Relaxed point defects in InAl9Mg5Te20 (I-4)

Each is one defect in a periodic cell, named by the atoms that it adds and removes. Nearby atoms may have rearranged, and its site needn't be the most stable one. Unless it was free, the lattice is the bulk crystal's, which may come from another functional.

Mg in place of one Te atom (Al18In2Mg11Te39, charge +3, atomic moments summing to 0.5 μB), relaxed in r2SCAN+rVV10:
70
Lattice="0 0 11.8744 13.8342 0 0 0 13.8342 0" pbc="T T T"
Al 2.802 5.412 0.058
Mg 1.407 9.333 0.3
In 13.366 1.18 0.828
Te 6.173 1.966 1.268
Te 10.455 3.538 1.331
Te 4.903 6.396 1.273
Te 8.942 7.491 1.323
Te 7.661 11.945 1.316
Te 2.305 0.907 1.39
Te 0.67 4.683 1.38
Te 11.505 12.906 1.393
Te 3.55 10.482 1.504
Te 12.892 9.037 1.583
Al 6.903 0.064 2.91
Mg 5.562 4.166 2.871
Al 9.72 5.506 2.891
Al 4.215 8.287 2.947
Mg 8.326 9.713 2.884
Mg 11.014 1.342 3.022
Al 1.516 2.787 3.044
Mg 13.8 6.76 3.08
Al 12.345 11.203 3.114
Mg 2.701 12.687 3.141
Te 7.777 4.705 4.443
Te 2.231 7.586 4.488
Te 6.111 9.196 4.473
Te 8.762 0.851 4.573
Te 13.304 2.035 4.573
Te 3.423 3.664 4.604
Te 11.57 6.25 4.602
Te 0.535 11.83 4.636
Te 5.008 13.184 4.593
Te 10.403 10.391 4.7
Al 1.401 9.68 5.831
Al 4.265 1.53 5.862
Al 12.415 4.118 5.918
In 6.978 6.937 5.886
Al 9.55 12.597 5.899
Te 2.106 0.595 7.126
Te 10.255 3.354 7.196
Te 0.75 4.957 7.178
Te 13.231 8.791 7.231
Te 3.55 10.358 7.207
Te 11.72 13.281 7.217
Te 6.319 2.274 7.316
Te 4.737 6.089 7.343
Te 7.512 11.678 7.346
Te 9.143 7.817 7.461
Mg 11.354 10.627 7.923
Al 3.428 12.617 8.352
Al 11.006 1.424 8.819
Mg 1.478 2.78 8.795
Al 13.735 6.797 8.808
Mg 7.008 0.108 8.922
Al 5.563 4.182 8.943
Mg 9.717 5.479 8.916
Mg 4.301 8.292 8.897
Al 8.248 9.746 8.99
Te 13 2.334 10.177
Te 2.019 7.441 10.333
Te 9.178 0.666 10.533
Te 3.599 3.378 10.497
Te 7.52 4.904 10.528
Te 10.288 10.511 10.479
Te 4.681 13.286 10.48
Te 11.906 6.167 10.553
Te 6.336 8.983 10.607
Al 10.949 8.298 11.721
Al 5.604 11.181 11.782
Al 8.329 2.779 11.856

Mg in place of one Te atom (Al18In2Mg11Te39, charge -1, atomic moments summing to 0.3 μB), relaxed in r2SCAN+rVV10:
70
Lattice="0 0 11.8744 13.8342 0 0 0 13.8342 0" pbc="T T T"
Al 8.321 2.752 0.001
Al 2.726 5.545 0.001
Te 6.199 1.952 1.347
Te 10.457 3.559 1.329
Te 4.844 6.365 1.319
Te 9.017 7.523 1.321
Te 13.169 9.235 1.332
Te 3.382 10.433 1.296
Te 7.643 11.944 1.349
Te 2.149 0.914 1.385
Te 0.639 4.747 1.372
Te 11.503 13.05 1.506
Al 4.075 8.353 2.85
Mg 5.47 4.127 2.948
Al 9.713 5.526 2.895
Mg 13.818 6.966 2.912
Mg 8.364 9.743 2.889
Al 6.928 0.035 3.004
Al 1.421 2.779 2.997
Al 12.359 11.17 3.017
Mg 2.745 12.64 3.002
Mg 11.057 1.412 3.058
Te 7.76 4.712 4.445
Te 6.068 9.164 4.358
Te 11.631 6.289 4.538
Te 2.19 7.573 4.493
Te 13.279 2.075 4.61
Te 10.483 10.275 4.635
Te 0.576 11.786 4.553
Te 4.975 13.141 4.604
Te 8.864 0.71 4.668
Te 3.343 3.499 4.661
Al 12.447 4.183 5.925
In 6.896 6.953 5.883
Al 1.453 9.689 5.896
Al 4.091 1.349 6.037
Al 9.719 12.411 5.988
Te 3.637 10.475 7.089
Te 6.238 2.231 7.313
Te 10.342 3.362 7.285
Te 0.715 4.962 7.307
Te 13.151 8.95 7.264
Te 7.571 11.627 7.298
Te 2.064 0.414 7.429
Te 4.692 6.088 7.371
Te 9.121 7.768 7.382
Te 11.829 13.21 7.362
Al 13.806 6.963 8.829
Mg 4.185 8.397 8.826
Mg 6.927 0.017 8.888
Al 11.129 1.411 8.896
Mg 1.319 2.671 8.884
Al 5.504 4.149 8.946
Mg 9.687 5.517 8.934
Al 8.305 9.715 8.942
Mg 12.679 11.103 9.106
Al 2.631 12.047 9.064
Te 1.964 7.683 10.433
Te 4.719 13.189 10.413
Te 9.129 0.686 10.466
Te 13.043 2.003 10.528
Te 3.512 3.447 10.508
Te 7.484 4.871 10.533
Te 11.91 6.238 10.499
Te 6.323 9.002 10.532
Te 10.265 10.481 10.498
Mg 1.177 10.627 11.022
In 0.064 13.241 11.664
Al 11.081 8.373 11.797
Al 5.56 11.19 11.811

Al in place of one Te atom (Al19In2Mg10Te39, charge +1), loosely relaxed in r2SCAN+rVV10:
70
Lattice="0 0 11.8744 13.8342 0 0 0 13.8342 0" pbc="T T T"
Al 2.699 5.617 0.009
In 0.091 13.224 0.044
Te 6.16 1.977 1.323
Te 10.441 3.571 1.299
Te 0.611 4.753 1.343
Te 4.843 6.388 1.299
Te 9.005 7.512 1.326
Te 13.193 9.217 1.326
Te 3.4 10.516 1.288
Te 2.171 0.894 1.39
Te 7.661 11.967 1.367
Te 11.529 12.989 1.518
Al 4.039 8.32 2.846
Al 9.703 5.516 2.906
Mg 13.775 6.944 2.916
Mg 8.335 9.726 2.885
Al 6.903 0.078 2.979
Mg 11.063 1.442 3.013
Al 1.373 2.801 2.981
Mg 5.46 4.145 2.951
Al 12.361 11.081 3.043
Mg 2.745 12.666 3.082
Te 6.02 9.19 4.336
Te 7.746 4.713 4.456
Te 2.159 7.573 4.494
Te 8.853 0.764 4.609
Te 13.267 2.081 4.606
Te 3.312 3.466 4.635
Te 11.61 6.293 4.562
Te 10.45 10.266 4.646
Te 0.553 11.798 4.576
Te 5.002 13.127 4.62
Al 12.443 4.195 5.945
In 6.87 6.969 5.862
Al 1.473 9.712 5.873
Al 9.659 12.45 5.9
Al 4.092 1.334 6.023
Te 3.695 10.413 7.079
Te 11.786 13.31 7.236
Te 6.214 2.247 7.3
Te 10.354 3.366 7.327
Te 0.727 4.948 7.336
Te 4.664 6.082 7.337
Te 13.227 8.926 7.311
Te 7.571 11.646 7.297
Te 2.049 0.37 7.43
Te 9.103 7.785 7.372
Mg 12.112 11.017 8.675
Mg 6.944 0.057 8.851
Al 11.087 1.4 8.929
Mg 1.324 2.651 8.913
Al 5.488 4.17 8.935
Mg 9.663 5.537 8.936
Al -0.001 6.927 8.899
Mg 4.204 8.335 8.859
Al 8.298 9.724 8.93
Al 2.905 12.09 8.927
Te 9.101 0.671 10.496
Te 13.079 1.828 10.544
Te 3.483 3.52 10.507
Te 7.458 4.893 10.524
Te 11.899 6.22 10.508
Te 1.939 7.826 10.48
Te 6.334 9.021 10.544
Te 4.733 13.252 10.457
Te 10.235 10.482 10.577
Al 1.619 11.047 11.027
Al 11.096 8.33 11.844
Al 5.618 11.215 11.806
Al 8.292 2.775 11.862

Al in place of one Te atom (Al19In2Mg10Te39, charge +3), relaxed in r2SCAN+rVV10:
70
Lattice="0 0 11.8744 13.8342 0 0 0 13.8342 0" pbc="T T T"
Al 2.703 5.638 0.086
Te 2.216 0.787 1.349
Te 6.17 1.983 1.276
Te 10.471 3.567 1.272
Te 0.582 4.702 1.288
Te 4.861 6.456 1.299
Te 7.577 11.943 1.323
Te 8.995 7.502 1.355
Te 3.422 10.448 1.441
Te 11.621 12.925 1.423
Te 13.093 9.072 1.518
Al 6.919 0.093 2.929
Mg 11.115 1.408 2.933
Al 1.379 2.75 2.903
Mg 5.553 4.192 2.859
Al 9.725 5.486 2.906
Mg 8.283 9.727 2.884
Al 4.114 8.302 2.97
Mg 0.03 6.741 3.064
Al 12.325 11.126 3.112
Mg 2.777 12.666 3.164
Te 8.883 0.782 4.522
Te 3.331 3.607 4.458
Te 7.766 4.711 4.469
Te 6.04 9.229 4.459
Te 13.286 2.078 4.562
Te 11.603 6.269 4.588
Te 2.196 7.584 4.585
Te 10.399 10.284 4.647
Te 0.533 11.835 4.598
Te 5.045 13.205 4.64
Al 4.207 1.556 5.842
In 6.895 6.958 5.895
Al 1.353 9.719 5.861
Al 9.609 12.488 5.872
Al 12.454 4.173 5.954
Te 2.062 0.659 7.152
Te 13.116 8.851 7.222
Te 3.505 10.414 7.231
Te 11.76 13.3 7.184
Te 6.255 2.323 7.301
Te 10.385 3.336 7.348
Te 0.744 4.977 7.338
Te 7.547 11.677 7.323
Te 4.647 6.11 7.353
Te 9.113 7.796 7.4
Al 3.34 12.662 8.39
Mg 11.921 10.933 8.496
Mg 6.989 0.125 8.851
Al 11.095 1.348 8.918
Mg 1.358 2.757 8.948
Mg 9.663 5.522 8.927
Al 13.766 6.943 8.874
Mg 4.222 8.326 8.935
Al 8.292 9.74 8.936
Al 5.512 4.224 8.954
Te 9.13 0.657 10.518
Te 13.177 1.639 10.488
Te 3.502 3.586 10.536
Te 7.479 4.919 10.545
Te 11.895 6.195 10.519
Te 1.882 7.88 10.509
Te 4.673 13.321 10.465
Te 6.341 9.012 10.562
Te 10.241 10.494 10.589
Al 8.317 2.783 11.848
Al 11.024 8.294 11.796
Al 1.125 10.3 11.847
Al 5.54 11.181 11.763
In 0.219 13.076 11.842

Al in place of one Te atom (Al19In2Mg10Te39, charge +5), loosely relaxed in r2SCAN+rVV10:
70
Lattice="0 0 11.8744 13.8342 0 0 0 13.8342 0" pbc="T T T"
Al 2.832 5.393 0.123
In 13.568 0.604 0.383
Al 1.492 9.147 0.415
Te 6.157 1.973 1.272
Te 10.455 3.562 1.297
Te 0.63 4.71 1.339
Te 4.932 6.401 1.293
Te 8.995 7.499 1.343
Te 7.571 11.926 1.323
Te 2.258 0.933 1.389
Te 11.494 13.005 1.43
Te 13.007 9.053 1.523
Te 3.49 10.411 1.456
Al 6.885 0.078 2.911
Mg 5.581 4.159 2.895
Al 9.712 5.489 2.906
Mg 8.299 9.714 2.872
Al 1.435 2.855 3.04
Al 4.215 8.225 3.009
Mg 10.97 1.477 3.07
Mg 13.823 6.714 3.129
Al 12.399 11.241 3.125
Mg 2.69 12.681 3.141
Te 7.782 4.698 4.477
Te 2.211 7.583 4.539
Te 6.093 9.215 4.488
Te 8.764 0.795 4.583
Te 13.279 2.069 4.565
Te 3.39 3.65 4.566
Te 11.561 6.282 4.602
Te 10.436 10.355 4.596
Te 4.985 13.178 4.576
Te 0.548 11.867 4.658
Al 4.222 1.523 5.853
Al 12.417 4.165 5.93
In 6.951 6.937 5.905
Al 1.392 9.697 5.859
Al 9.599 12.527 5.881
Te 2.058 0.624 7.147
Te 10.271 3.37 7.215
Te 0.752 4.998 7.221
Te 13.163 8.831 7.214
Te 3.542 10.396 7.21
Te 11.754 13.344 7.196
Te 6.287 2.278 7.286
Te 4.684 6.084 7.339
Te 7.541 11.664 7.314
Te 9.161 7.822 7.398
Mg 11.71 10.854 8.294
Al 3.367 12.641 8.373
Al 10.948 1.422 8.825
Mg 1.47 2.814 8.818
Al 13.685 6.855 8.804
Mg 6.996 0.102 8.864
Al 5.557 4.187 8.928
Mg 9.658 5.512 8.891
Mg 4.354 8.328 8.861
Al 8.284 9.735 8.938
Te 12.967 2.328 10.255
Te 2.026 7.498 10.388
Te 9.134 0.652 10.532
Te 3.589 3.405 10.503
Te 7.496 4.916 10.53
Te 11.896 6.131 10.53
Te 4.675 13.294 10.469
Te 6.382 8.947 10.583
Te 10.247 10.5 10.566
Al 10.953 8.251 11.683
Al 5.609 11.158 11.676
Al 8.306 2.786 11.848

Al in place of one Te atom (Al19In2Mg10Te39, charge -1), relaxed in r2SCAN+rVV10:
70
Lattice="0 0 11.8744 13.8342 0 0 0 13.8342 0" pbc="T T T"
Te 10.458 3.535 1.335
Te 4.834 6.377 1.3
Te 8.984 7.476 1.342
Te 13.164 9.213 1.332
Te 3.37 10.408 1.282
Te 6.219 1.95 1.353
Te 0.636 4.749 1.391
Te 7.659 11.92 1.371
Te 2.243 0.93 1.488
Te 11.603 13.049 1.507
Al 4.093 8.38 2.837
Mg 5.483 4.156 2.911
Al 9.696 5.483 2.909
Mg 13.809 6.987 2.928
Mg 8.356 9.702 2.907
Al 6.935 0.021 3
Al 1.423 2.823 3.037
Al 12.396 11.112 3.016
Mg 2.775 12.55 3.03
Mg 11.078 1.402 3.065
Te 6.07 9.152 4.387
Te 7.744 4.681 4.464
Te 11.616 6.24 4.53
Te 2.215 7.592 4.491
Te 8.869 0.713 4.648
Te 13.296 2.059 4.63
Te 3.377 3.55 4.648
Te 10.48 10.284 4.622
Te 0.578 11.775 4.587
Te 4.997 13.141 4.619
Al 12.453 4.166 5.943
In 6.885 6.932 5.891
Al 1.438 9.673 5.924
Al 4.159 1.403 5.985
Al 9.695 12.413 5.966
Te 13.105 8.741 7.12
Te 3.627 10.437 7.16
Te 6.275 2.241 7.328
Te 10.353 3.33 7.301
Te 0.737 4.93 7.301
Te 7.566 11.604 7.301
Te 2.118 0.485 7.351
Te 4.688 6.084 7.401
Te 9.108 7.75 7.392
Te 11.797 13.168 7.352
Al 13.829 6.912 8.849
Mg 6.988 0.01 8.87
Al 11.144 1.374 8.905
Mg 1.362 2.684 8.881
Mg 9.692 5.496 8.943
Mg 4.112 8.346 8.908
Mg 12.335 10.792 8.876
Al 5.505 4.143 8.963
Al 8.247 9.671 8.958
Al 2.851 12.271 8.968
Al 0.72 11.533 10.159
Te 9.158 0.656 10.485
Te 13.046 2.102 10.51
Te 3.52 3.438 10.533
Te 7.491 4.855 10.542
Te 11.896 6.225 10.506
Te 1.898 7.698 10.493
Te 4.818 13.218 10.468
Te 6.284 8.97 10.554
Te 10.164 10.429 10.561
In 0.154 13.517 11.829
Al 8.334 2.734 11.871
Al 2.706 5.564 11.855
Al 11.069 8.332 11.857
Al 5.556 11.147 11.864

Al in place of one Te atom (Al19In2Mg10Te39, charge -3), relaxed in r2SCAN+rVV10:
70
Lattice="0 0 11.8744 13.8342 0 0 0 13.8342 0" pbc="T T T"
Al 8.275 2.798 0.015
Al 11.271 7.796 0.024
Te 1.993 0.812 1.291
Te 4.886 6.341 1.331
Te 3.414 10.307 1.314
Te 7.677 11.894 1.328
Te 6.182 1.908 1.355
Te 10.344 3.584 1.433
Te 8.979 7.514 1.441
Te 11.621 12.947 1.426
Te 0.716 4.796 1.497
Te 13.166 9.108 1.475
Al 1.394 2.687 2.938
Mg 5.489 4.118 2.913
Al 4.171 8.354 2.879
Mg 2.713 12.546 2.896
Mg 11.056 1.308 2.953
Al 9.616 5.544 3.007
Mg 8.434 9.747 2.983
Al 12.448 11.104 3.022
Al 6.925 13.801 2.984
Mg 0.019 6.983 3.072
Te 6.1 9.19 4.431
Te 13.238 2.032 4.544
Te 7.672 4.683 4.535
Te 8.851 0.7 4.613
Te 3.358 3.43 4.563
Te 11.604 6.247 4.577
Te 2.303 7.612 4.556
Te 0.622 11.822 4.604
Te 4.933 13.103 4.568
Te 10.538 10.38 4.72
Al 12.436 4.139 5.918
In 6.834 6.953 5.941
Al 1.472 9.71 5.93
Al 4.119 1.355 5.983
Al 9.78 12.518 6.06
Te 10.237 3.286 7.092
Te 0.813 4.965 7.058
Te 13.234 8.821 7.224
Te 3.636 10.489 7.23
Te 2.029 0.586 7.411
Te 6.216 2.188 7.356
Te 4.624 6.076 7.42
Te 9.089 7.72 7.358
Te 7.686 11.647 7.416
Te 11.84 13.347 7.517
Mg 1.212 2.899 8.892
Mg 9.647 5.422 8.874
Al 13.75 6.745 8.875
Mg 12.575 10.952 8.906
Al 2.765 12.332 8.898
Mg 6.996 0.025 8.976
Al 11.177 1.701 8.974
Al 5.413 4.11 8.98
Mg 4.132 8.347 8.981
Al 8.433 9.652 8.999
Al 11.837 5.89 10.267
Te 9.217 0.767 10.521
Te 12.752 3.238 10.467
Te 3.458 3.351 10.548
Te 7.4 4.858 10.502
Te 1.95 7.573 10.484
Te 6.383 8.981 10.531
Te 0.988 11.35 10.462
Te 4.741 13.161 10.477
Te 10.467 10.093 10.561
In 13.527 0.158 11.188
Al 2.751 5.528 11.867
Al 5.549 11.088 11.873

Al in place of one Te atom (Al19In2Mg10Te39, charge +2, atomic moments summing to 0.5 μB), relaxed in r2SCAN+rVV10:
70
Lattice="0 0 11.8744 13.8342 0 0 0 13.8342 0" pbc="T T T"
In 0.133 13.357 0.013
Al 2.728 5.621 0.054
Te 6.153 1.978 1.308
Te 10.458 3.576 1.269
Te 0.621 4.751 1.339
Te 4.874 6.392 1.333
Te 9.057 7.551 1.329
Te 13.265 9.278 1.261
Te 2.226 0.897 1.39
Te 3.422 10.472 1.358
Te 7.649 11.949 1.372
Te 11.567 12.995 1.456
Al 9.728 5.518 2.88
Mg 13.824 6.952 2.907
Al 4.077 8.3 2.91
Mg 8.312 9.724 2.92
Al 6.881 0.076 2.965
Mg 11.075 1.453 2.984
Al 1.376 2.803 2.986
Mg 5.487 4.133 2.957
Al 12.399 11.129 3.028
Mg 2.763 12.662 3.103
Te 7.777 4.719 4.442
Te 6.015 9.207 4.422
Te 11.631 6.306 4.526
Te 2.171 7.571 4.528
Te 8.846 0.786 4.558
Te 13.268 2.08 4.597
Te 3.325 3.452 4.631
Te 10.474 10.304 4.62
Te 0.563 11.82 4.591
Te 5.009 13.111 4.644
Al 12.455 4.21 5.93
In 6.902 6.951 5.874
Al 1.438 9.708 5.876
Al 9.64 12.492 5.866
Al 4.101 1.328 6.035
Te 13.189 8.851 7.24
Te 3.581 10.443 7.216
Te 11.776 13.332 7.19
Te 6.217 2.233 7.317
Te 10.358 3.386 7.311
Te 0.746 4.959 7.323
Te 4.679 6.061 7.325
Te 7.569 11.642 7.286
Te 9.125 7.793 7.38
Te 2.019 0.4 7.452
Mg 11.855 10.906 8.409
Mg 6.91 0.029 8.862
Al 11.052 1.396 8.898
Mg 1.345 2.705 8.911
Al 5.512 4.171 8.944
Mg 9.676 5.54 8.945
Al 13.825 6.923 8.885
Mg 4.243 8.301 8.859
Al 8.28 9.719 8.933
Al 2.809 12.176 9.012
Te 9.089 0.664 10.486
Te 13.07 1.863 10.5
Te 3.494 3.549 10.515
Te 7.474 4.898 10.534
Te 11.918 6.226 10.52
Te 1.96 7.823 10.463
Te 4.686 13.223 10.513
Te 6.34 8.993 10.557
Te 10.23 10.512 10.55
Al 1.467 10.719 11.259
Al 11.113 8.366 11.794
Al 5.61 11.172 11.824
Al 8.296 2.772 11.861

Al in place of one Te atom (Al19In2Mg10Te39, charge +4, atomic moments summing to 0.4 μB), loosely relaxed in r2SCAN+rVV10:
70
Lattice="0 0 11.8744 13.8342 0 0 0 13.8342 0" pbc="T T T"
Al 2.787 5.449 0.019
In 13.58 0.601 0.394
Al 1.723 8.465 0.966
Te 6.162 1.977 1.282
Te 10.446 3.572 1.291
Te 0.627 4.732 1.333
Te 4.893 6.428 1.261
Te 8.964 7.5 1.324
Te 7.608 11.934 1.323
Te 2.264 0.947 1.408
Te 3.488 10.448 1.414
Te 11.5 13.009 1.434
Te 12.995 9.109 1.477
Al 6.895 0.071 2.915
Mg 5.551 4.196 2.86
Al 9.693 5.505 2.894
Mg 8.307 9.713 2.879
Al 1.433 2.883 3.034
Al 4.212 8.322 2.95
Mg 10.969 1.477 3.056
Mg 13.759 6.809 3.066
Al 12.406 11.196 3.096
Mg 2.705 12.63 3.101
Te 7.757 4.698 4.45
Te 2.198 7.635 4.49
Te 6.103 9.204 4.488
Te 8.77 0.811 4.587
Te 13.275 2.076 4.552
Te 3.392 3.662 4.565
Te 11.549 6.271 4.59
Te 10.434 10.374 4.6
Te 0.542 11.884 4.639
Te 4.98 13.181 4.566
Al 4.22 1.523 5.84
Al 12.406 4.162 5.919
In 6.952 6.933 5.902
Al 1.383 9.722 5.857
Al 9.601 12.538 5.881
Te 2.069 0.614 7.148
Te 10.269 3.379 7.231
Te 0.73 4.996 7.207
Te 13.153 8.82 7.185
Te 3.543 10.395 7.208
Te 11.756 13.345 7.206
Te 6.284 2.278 7.276
Te 4.686 6.094 7.332
Te 7.544 11.683 7.314
Te 9.156 7.823 7.398
Mg 11.754 10.849 8.316
Al 3.379 12.632 8.389
Al 10.959 1.43 8.834
Mg 1.483 2.82 8.804
Al 13.711 6.867 8.812
Mg 6.992 0.109 8.872
Al 5.532 4.181 8.917
Mg 9.661 5.529 8.908
Mg 4.31 8.318 8.886
Al 8.278 9.743 8.933
Te 12.983 2.33 10.257
Te 2.001 7.528 10.344
Te 9.136 0.661 10.533
Te 3.592 3.38 10.512
Te 7.478 4.913 10.517
Te 11.889 6.165 10.523
Te 4.692 13.292 10.479
Te 6.373 8.965 10.566
Te 10.24 10.505 10.55
Al 10.974 8.282 11.729
Al 5.602 11.151 11.725
Al 8.3 2.794 11.844

Al in place of one Te atom (Al19In2Mg10Te39, charge -2, atomic moments summing to 0.3 μB), loosely relaxed in r2SCAN+rVV10:
70
Lattice="0 0 11.8744 13.8342 0 0 0 13.8342 0" pbc="T T T"
Te 6.214 1.956 1.342
Te 10.461 3.537 1.343
Te 4.823 6.378 1.296
Te 8.983 7.486 1.337
Te 3.328 10.377 1.267
Te 7.619 11.918 1.341
Te 2.198 0.914 1.447
Te 0.645 4.736 1.388
Te 13.145 9.161 1.397
Te 11.644 13.04 1.461
Al 4.097 8.389 2.847
Mg 5.485 4.166 2.899
Al 9.701 5.497 2.912
Mg 8.338 9.72 2.896
Al 6.919 0.017 2.983
Mg 11.098 1.365 3.035
Al 1.438 2.799 3.014
Mg 13.817 6.949 2.959
Al 12.386 11.124 3.005
Mg 2.751 12.556 2.99
Te 6.074 9.155 4.407
Te 7.742 4.698 4.462
Te 2.218 7.589 4.505
Te 8.869 0.704 4.62
Te 13.293 2.076 4.619
Te 3.377 3.567 4.635
Te 11.611 6.254 4.553
Te 10.464 10.299 4.613
Te 0.572 11.775 4.575
Te 4.978 13.146 4.6
Al 12.454 4.174 5.948
In 6.894 6.944 5.916
Al 1.428 9.677 5.926
Al 4.143 1.415 5.976
Al 9.691 12.42 5.974
Te 13.091 8.825 7.168
Te 3.578 10.488 7.169
Te 2.105 0.517 7.337
Te 6.278 2.244 7.309
Te 10.342 3.348 7.289
Te 0.728 4.972 7.308
Te 7.563 11.616 7.307
Te 11.794 13.193 7.345
Te 4.687 6.106 7.419
Te 9.123 7.763 7.408
Mg 6.954 0.018 8.882
Al 11.144 1.395 8.892
Mg 1.347 2.701 8.867
Al 13.82 6.963 8.857
Mg 4.092 8.401 8.903
Al 5.503 4.14 8.954
Mg 9.703 5.506 8.951
Al 8.281 9.7 8.969
Mg 12.556 10.957 9.001
Al 2.65 12.264 9.035
Te 4.765 13.219 10.427
Te 9.154 0.663 10.474
Te 13.042 2.096 10.498
Te 3.537 3.393 10.522
Te 7.493 4.854 10.537
Te 11.905 6.225 10.517
Te 1.904 7.693 10.515
Te 6.288 8.998 10.539
Te 10.229 10.449 10.537
Al 0.95 11.057 10.484
In 0.206 13.367 11.589
Al 2.711 5.53 11.828
Al 5.499 11.168 11.834
Al 8.338 2.734 11.871
Al 11.078 8.345 11.855

In in place of one Te atom (Al18In3Mg10Te39, charge +1), relaxed in r2SCAN+rVV10:
70
Lattice="0 0 11.8744 13.8342 0 0 0 13.8342 0" pbc="T T T"
Al 8.294 2.763 0.012
Al 2.714 5.539 0.013
Al 11.087 8.31 -0.001
In 13.774 13.415 0.091
Te 6.157 1.958 1.336
Te 10.439 3.559 1.33
Te 4.842 6.363 1.305
Te 8.985 7.49 1.336
Te 13.178 9.206 1.345
Te 3.389 10.474 1.31
Te 2.142 0.881 1.426
Te 0.614 4.729 1.366
Te 7.649 11.943 1.37
Te 11.455 12.988 1.587
Al 4.051 8.311 2.846
Mg 5.484 4.147 2.949
Al 9.706 5.513 2.928
Mg 13.784 6.936 2.923
Mg 8.351 9.71 2.894
Al 6.905 0.054 2.981
Al 1.378 2.801 3.011
Mg 11.042 1.451 3.074
Al 12.361 11.061 3.065
Mg 2.74 12.614 3.078
Te 6.046 9.15 4.333
Te 7.756 4.7 4.476
Te 2.17 7.557 4.502
Te 8.824 0.756 4.639
Te 13.269 2.077 4.635
Te 3.333 3.498 4.632
Te 11.617 6.292 4.576
Te 0.549 11.786 4.599
Te 4.993 13.125 4.612
Te 10.451 10.257 4.676
In 6.873 6.947 5.889
Al 1.479 9.693 5.876
Al 9.648 12.446 5.914
Al 4.132 1.368 5.981
Al 12.437 4.191 5.961
Te 3.734 10.353 7.059
Te 6.235 2.242 7.308
Te 10.324 3.37 7.312
Te 0.731 4.936 7.33
Te 7.567 11.635 7.318
Te 11.777 13.305 7.254
Te 2.076 0.406 7.365
Te 4.664 6.065 7.364
Te 9.099 7.777 7.4
Te 13.268 8.897 7.353
Mg 11.998 10.954 8.612
Al 3.049 12.182 8.767
Mg 6.976 0.058 8.862
Al 11.064 1.419 8.919
Mg 1.35 2.659 8.905
Al 0.009 6.876 8.935
Mg 4.166 8.299 8.907
Al 5.489 4.148 8.952
Mg 9.66 5.526 8.956
Al 8.269 9.705 8.959
Te 9.12 0.664 10.517
Te 13.039 1.961 10.517
Te 3.508 3.435 10.526
Te 7.461 4.873 10.541
Te 11.886 6.202 10.53
Te 1.942 7.706 10.517
Te 4.756 13.253 10.466
Te 6.31 9 10.566
Te 10.213 10.459 10.599
In 1.508 11.283 10.857
Al 5.586 11.182 11.839

In in place of one Te atom (Al18In3Mg10Te39, charge +3), relaxed in r2SCAN+rVV10:
70
Lattice="0 0 11.8744 13.8342 0 0 0 13.8342 0" pbc="T T T"
Al 2.734 5.533 0.071
In 13.693 0.273 0.293
Te 6.18 1.942 1.329
Te 10.451 3.545 1.317
Te 4.861 6.404 1.31
Te 8.953 7.459 1.35
Te 7.613 11.914 1.344
Te 2.284 0.862 1.438
Te 0.611 4.692 1.356
Te 3.401 10.388 1.35
Te 13.112 9.074 1.455
Te 11.517 12.933 1.46
Mg 5.551 4.175 2.887
Al 9.707 5.488 2.927
Al 4.103 8.31 2.926
Mg 8.287 9.684 2.899
Al 6.922 0.03 2.967
Mg 11.02 1.429 3.039
Al 1.406 2.815 3.021
Mg 0.011 6.815 3.038
Al 12.389 11.058 3.08
Mg 2.773 12.515 3.101
Te 7.765 4.682 4.483
Te 6.034 9.192 4.454
Te 8.844 0.732 4.615
Te 13.275 2.039 4.587
Te 3.374 3.583 4.563
Te 11.606 6.267 4.582
Te 2.202 7.577 4.572
Te 10.433 10.282 4.619
Te 0.54 11.82 4.61
Te 5.002 13.141 4.619
Al 4.208 1.472 5.88
Al 12.417 4.153 5.929
In 6.907 6.935 5.901
Al 1.357 9.685 5.882
Al 9.65 12.437 5.928
Te 2.053 0.578 7.194
Te 0.722 4.976 7.245
Te 6.263 2.243 7.321
Te 10.292 3.362 7.265
Te 13.132 8.865 7.299
Te 3.511 10.361 7.272
Te 7.564 11.637 7.333
Te 11.792 13.286 7.267
Te 4.675 6.055 7.355
Te 9.138 7.779 7.385
Al 3.326 12.588 8.467
Mg 12.108 10.972 8.695
Mg 1.468 2.806 8.837
Mg 6.984 0.055 8.885
Al 10.985 1.401 8.853
Mg 9.665 5.52 8.935
Al 13.782 6.87 8.874
Al 8.306 9.699 8.942
Al 5.525 4.165 8.956
Mg 4.237 8.24 8.96
Te 13.023 2.183 10.33
Te 9.137 0.638 10.536
Te 7.482 4.882 10.547
Te 11.893 6.157 10.531
Te 1.936 7.636 10.459
Te 4.695 13.271 10.511
Te 3.548 3.456 10.551
Te 6.361 8.974 10.569
Te 10.244 10.43 10.605
In 1.01 10.504 11.234
Al 5.554 11.12 11.816
Al 8.307 2.762 11.872
Al 11.03 8.249 11.854
